Relaxed structures: R-3c InF3(01-12) on R-3c AlF3(10-11)

3 cells of InF3(01-12) on 4 of AlF3(10-11), with [2-1-10] along [01-1-1]; the film is strained by +0.3% and −4.3% in the plane and +0.9% along its normal. The learned potential PET-MAD placed the film on the substrate, for up to three pairs of terminations. DFT then relaxed up to 6 Å on each side of the interface, with the rest of the substrate held and the rest of the film rigid, and the same atoms of each slab alone.

The interface (40 Al, 210 F and 30 In atoms), relaxed in r2SCAN+rVV10:
280
Lattice="-2.3976 4.3842 0 -14.3854 -8.7683 0 0 0 53.76" pbc="T T F"
F -7.451 -4.184 7.41
F -0.258 0.2 7.41
F -11.934 -3.415 7.499
F -4.741 0.969 7.499
F -9.454 -3.125 8.689
F -2.261 1.259 8.689
Al -7.641 -3.607 8.926
Al -0.448 0.777 8.926
Al -11.287 -3.613 8.98
Al -4.094 0.771 8.98
F -14.263 -6.446 9.505
F -10.575 -5.078 9.538
F -15.558 -4.313 9.506
F -7.071 -2.061 9.505
F -3.383 -0.694 9.538
F -8.365 0.072 9.506
F -12.931 -4.288 9.945
F -5.738 0.097 9.945
F -11.332 -2.353 10.14
F -4.139 2.031 10.14
F -8.214 -4.39 10.406
F -1.022 -0.006 10.406
Al -14.416 -5.073 10.674
Al -7.223 -0.689 10.674
Al -9.581 -5.33 11.042
Al -2.388 -0.945 11.042
F -15.818 -6.112 11.459
F -8.625 -1.727 11.459
F -10.975 -6.222 11.56
F -3.782 -1.838 11.56
F -14.843 -3.811 11.864
F -10.109 -3.841 11.896
F -2.916 0.543 11.896
F -7.65 0.573 11.864
F -13.38 -5.882 12.015
F -6.187 -1.498 12.015
F -11.036 -1.497 12.411
F -3.843 2.887 12.411
Al -12.02 -6.778 12.868
Al -9.56 -2.391 12.871
Al -4.828 -2.394 12.868
Al -2.367 1.993 12.871
F -12.944 -3.298 13.463
F -8.149 -3.298 13.463
F -5.752 1.087 13.463
F -0.957 1.087 13.463
F -11.503 -5.357 13.861
F -9.106 -0.973 13.861
F -4.311 -0.973 13.861
F -1.913 3.411 13.861
F -12.944 -7.417 14.259
F -10.547 -3.033 14.259
F -5.752 -3.033 14.259
F -3.354 1.351 14.259
Al -14.385 -8.318 14.846
Al -11.988 -3.933 14.846
Al -7.193 -3.933 14.846
Al -4.795 0.451 14.846
F -13.429 -4.834 15.433
F -8.634 -4.834 15.433
F -6.236 -0.45 15.433
F -1.441 -0.45 15.433
F -14.87 -6.894 15.831
F -12.472 -2.51 15.831
F -7.677 -2.51 15.831
F -5.28 1.875 15.831
F -15.826 -4.569 16.229
F -11.031 -4.569 16.229
F -8.634 -0.185 16.229
F -3.839 -0.185 16.229
Al -14.385 -5.47 16.816
Al -9.59 -5.47 16.816
Al -7.193 -1.086 16.816
Al -2.398 -1.086 16.816
F -12.944 -6.371 17.403
F -10.547 -1.986 17.403
F -5.752 -1.986 17.403
F -3.354 2.398 17.403
F -13.901 -4.046 17.801
F -9.106 -4.046 17.801
F -6.708 0.338 17.801
F -1.913 0.338 17.801
F -15.342 -6.106 18.199
F -10.547 -6.106 18.199
F -8.149 -1.722 18.199
F -3.354 -1.722 18.199
Al -11.988 -7.006 18.786
Al -9.59 -2.622 18.786
Al -4.795 -2.622 18.786
Al -2.398 1.762 18.786
F -13.429 -7.907 19.373
F -11.031 -3.523 19.373
F -6.236 -3.523 19.373
F -3.839 0.861 19.373
F -12.472 -5.583 19.771
F -10.075 -1.199 19.771
F -5.28 -1.198 19.771
F -2.882 3.186 19.771
F -13.429 -3.258 20.169
F -8.634 -3.258 20.169
F -6.236 1.126 20.169
F -1.441 1.126 20.169
Al -14.385 -8.543 20.756
Al -11.988 -4.159 20.756
Al -7.193 -4.159 20.756
Al -4.795 0.225 20.756
F -15.342 -5.059 21.343
F -10.547 -5.059 21.343
F -8.149 -0.675 21.343
F -3.354 -0.675 21.343
F -13.901 -7.119 21.741
F -11.503 -2.735 21.741
F -6.708 -2.735 21.741
F -4.311 1.649 21.741
F -5.745 -0.408 22.145
F -0.946 -0.418 22.129
F -12.932 -4.777 22.158
F -8.133 -4.801 22.159
Al -14.369 -5.67 22.713
Al -7.204 -1.293 22.742
Al -2.398 -1.319 22.708
Al -9.57 -5.714 22.759
F -1.439 2.181 23.192
F -11.011 -6.608 23.424
F -8.595 -2.227 23.366
F -3.836 -2.128 23.459
F -2.902 0.145 23.575
F -14.873 -4.26 23.747
F -10.073 -4.294 23.717
F -7.631 0.171 23.724
F -13.436 -6.298 24.12
F -11.004 -2.019 24.124
F -3.785 2.486 24.064
F -6.245 -1.882 24.154
Al -2.346 1.502 24.541
Al -12.044 -7.214 24.782
Al -9.546 -2.918 24.765
Al -4.872 -2.792 24.798
F -0.888 0.592 25.088
F -8.158 -3.887 25.326
F -5.744 0.9 25.429
F -13.073 -3.767 25.482
F -1.746 2.839 25.561
F -9.093 -1.512 25.734
F -3.335 0.881 25.845
F -11.582 -5.834 25.863
F -13.143 -7.827 26.106
F -10.546 -3.596 26.135
F -4.601 -1.343 26.067
F -8.185 0.814 26.068
Al -2.464 4.141 26.457
Al -4.735 0.278 26.733
Al -12.01 -4.346 26.781
Al -9.574 -0.127 26.81
F -1.534 -0.84 27.019
F -10.935 -1.047 27.454
F -7.714 -3.033 27.604
F -13.208 -5.258 27.72
F -6.082 0.378 27.848
F -16 -5.06 27.934
F -12.229 -3.059 27.916
F -8.484 -0.719 28.087
F -3.772 0.805 28.084
F -10.881 -5.112 28.732
F -5.802 -2.095 29.103
F -1.132 0.849 29.167
F -3.097 -1.529 29.279
F -12.652 -7.308 29.404
In -11.52 -1.599 29.5
In -7.845 -2.285 29.578
In -12.681 -5.25 29.805
F -7.88 -4.381 29.81
F -9.848 -2.732 29.806
In -6.63 1.198 29.803
In -16.273 -4.524 29.928
In -3.004 0.447 29.948
F -2.957 2.518 30.311
F -14.594 -5.564 30.449
F -12.503 -3.289 30.382
F -7.637 -0.414 30.484
F -4.936 0.307 30.569
F -9.335 -5.425 31.586
F -7.266 -2.711 31.61
F -12.014 -5.781 31.674
F -4.404 -2.269 31.678
F -14.068 -8.035 31.762
F -2.263 -0.029 31.774
F -13.846 -4.011 32.887
F -9.059 -1.03 32.902
F -4.244 1.822 32.892
F -1.481 2.554 33.002
F -10.971 -3.34 33.054
F -6.198 -0.393 33.075
In -10.981 -1.296 33.532
In -12.152 -4.95 33.586
In -15.751 -4.225 33.62
In -7.38 -2.034 33.556
In -2.581 0.89 33.622
In -6.178 1.613 33.589
F -13.277 -6.614 34.16
F -8.482 -3.692 34.16
F -3.687 -0.769 34.16
F -10.489 -5.924 34.258
F -5.694 -3.001 34.258
F -0.899 -0.078 34.258
F -15.106 -4.734 35.486
F -12.297 -4.137 35.49
F -10.311 -1.811 35.486
F -7.502 -1.214 35.49
F -5.516 1.112 35.486
F -2.707 1.709 35.49
F -14.515 -7.324 36.722
F -9.72 -4.401 36.722
F -4.925 -1.478 36.722
F -11.729 -6.638 36.812
F -6.934 -3.715 36.812
F -2.139 -0.793 36.812
In -11.643 -4.641 37.396
In -15.238 -3.91 37.397
In -6.848 -1.718 37.396
In -10.443 -0.987 37.397
In -2.053 1.205 37.396
In -5.648 1.935 37.397
F -11.557 -2.643 37.978
F -6.762 0.28 37.978
F -1.966 3.203 37.978
F -13.564 -4.875 38.076
F -8.769 -1.952 38.076
F -3.974 0.971 38.076
F -12.974 -7.472 39.308
F -10.988 -5.146 39.304
F -8.179 -4.549 39.308
F -6.193 -2.224 39.304
F -3.384 -1.627 39.308
F -1.398 0.699 39.304
F -12.795 -3.353 40.541
F -8 -0.43 40.541
F -3.205 2.493 40.541
F -14.804 -5.589 40.63
F -10.008 -2.667 40.63
F -5.213 0.256 40.63
In -11.12 -4.323 41.215
In -14.718 -3.592 41.215
In -6.325 -1.4 41.215
In -9.922 -0.669 41.215
In -1.53 1.523 41.215
In -5.127 2.254 41.215
F -14.266 -8.306 41.806
F -12.24 -5.974 41.766
F -9.471 -5.383 41.806
F -7.445 -3.051 41.766
F -4.675 -2.46 41.806
F -2.65 -0.128 41.766
F -14.039 -4.064 43.145
F -11.352 -3.521 43.135
F -9.244 -1.141 43.145
F -6.557 -0.598 43.135
F -4.449 1.782 43.145
F -1.762 2.325 43.135
F -13.599 -6.818 43.857
F -8.804 -3.895 43.857
F -4.009 -0.973 43.857
F -10.833 -5.937 44.895
F -6.038 -3.014 44.895
F -1.243 -0.091 44.895
In -15.347 -6.838 45.01
In -10.552 -3.916 45.01
In -14.433 -3.212 45.011
In -5.756 -0.993 45.01
In -9.637 -0.289 45.011
In -4.842 2.633 45.011
F -15.327 -4.936 45.698
F -12.577 -3.975 45.702
F -10.532 -2.013 45.698
F -7.782 -1.052 45.702
F -5.737 0.909 45.698
F -2.986 1.871 45.702
F -13.629 -6.983 46.316
F -8.834 -4.06 46.316
F -4.039 -1.137 46.316

The strained slab of R-3c InF3(01-12) alone (90 F and 30 In atoms), relaxed in r2SCAN+rVV10:
120
Lattice="-2.3976 4.3842 0 -14.3854 -8.7683 0 0 0 32" pbc="T T F"
F -14.446 -5.228 7.093
F -9.65 -2.305 7.092
F -4.856 0.618 7.093
F -12.77 -7.281 7.722
F -10.711 -5.326 7.715
F -7.974 -4.358 7.721
F -5.916 -2.404 7.715
F -3.18 -1.435 7.722
F -1.121 0.519 7.716
In -12.737 -5.378 8.395
In -16.045 -4.628 8.393
In -7.942 -2.456 8.396
In -11.25 -1.705 8.393
In -3.148 0.467 8.395
In -6.455 1.217 8.393
F -12.451 -3.359 8.529
F -7.656 -0.436 8.53
F -2.86 2.486 8.529
F -14.483 -5.393 9.553
F -9.688 -2.47 9.553
F -4.893 0.453 9.553
F -14.027 -8.132 10.248
F -9.232 -5.209 10.248
F -4.437 -2.286 10.248
F -11.93 -5.755 10.269
F -7.134 -2.833 10.269
F -2.34 0.09 10.269
F -13.812 -3.895 11.599
F -11.051 -3.313 11.643
F -9.016 -0.971 11.599
F -6.255 -0.39 11.642
F -4.221 1.95 11.598
F -1.459 2.532 11.642
In -12.17 -4.969 12.192
In -15.758 -4.232 12.173
In -7.375 -2.046 12.192
In -10.963 -1.309 12.173
In -2.58 0.877 12.192
In -6.167 1.614 12.173
F -13.278 -6.615 12.758
F -8.483 -3.692 12.758
F -3.688 -0.769 12.758
F -10.49 -5.924 12.856
F -5.695 -3.001 12.856
F -0.9 -0.078 12.856
F -15.107 -4.734 14.084
F -12.298 -4.137 14.088
F -10.312 -1.811 14.084
F -7.503 -1.214 14.088
F -5.516 1.112 14.084
F -2.708 1.709 14.088
F -14.516 -7.324 15.32
F -9.721 -4.401 15.32
F -4.926 -1.479 15.32
F -11.73 -6.638 15.41
F -6.934 -3.715 15.41
F -2.139 -0.793 15.41
In -11.644 -4.641 15.994
In -15.239 -3.91 15.995
In -6.849 -1.718 15.994
In -10.444 -0.988 15.995
In -2.053 1.205 15.994
In -5.649 1.935 15.995
F -11.557 -2.643 16.576
F -6.762 0.28 16.576
F -1.967 3.202 16.576
F -13.565 -4.875 16.674
F -8.769 -1.952 16.674
F -3.974 0.97 16.674
F -12.975 -7.472 17.906
F -10.989 -5.146 17.902
F -8.18 -4.55 17.906
F -6.194 -2.224 17.902
F -3.385 -1.627 17.906
F -1.398 0.699 17.902
F -12.795 -3.353 19.139
F -8 -0.43 19.139
F -3.205 2.493 19.139
F -14.804 -5.589 19.229
F -10.009 -2.667 19.229
F -5.214 0.256 19.229
In -11.121 -4.323 19.813
In -14.718 -3.592 19.813
In -6.326 -1.4 19.813
In -9.923 -0.669 19.813
In -1.531 1.523 19.813
In -5.128 2.254 19.813
F -14.266 -8.306 20.404
F -12.241 -5.974 20.364
F -9.471 -5.383 20.404
F -7.446 -3.051 20.364
F -4.676 -2.461 20.404
F -2.65 -0.128 20.364
F -14.04 -4.064 21.744
F -11.353 -3.521 21.733
F -9.245 -1.141 21.744
F -6.558 -0.598 21.733
F -4.449 1.782 21.744
F -1.763 2.324 21.733
F -13.6 -6.818 22.455
F -8.804 -3.896 22.455
F -4.009 -0.973 22.455
F -10.834 -5.937 23.493
F -6.039 -3.014 23.493
F -1.244 -0.091 23.493
In -15.347 -6.838 23.608
In -10.552 -3.916 23.608
In -14.433 -3.212 23.609
In -5.757 -0.993 23.608
In -9.638 -0.29 23.609
In -4.843 2.633 23.609
F -15.328 -4.936 24.296
F -12.577 -3.975 24.3
F -10.533 -2.013 24.296
F -7.782 -1.052 24.3
F -5.738 0.909 24.296
F -2.987 1.87 24.3
F -13.63 -6.983 24.914
F -8.835 -4.06 24.914
F -4.04 -1.137 24.914
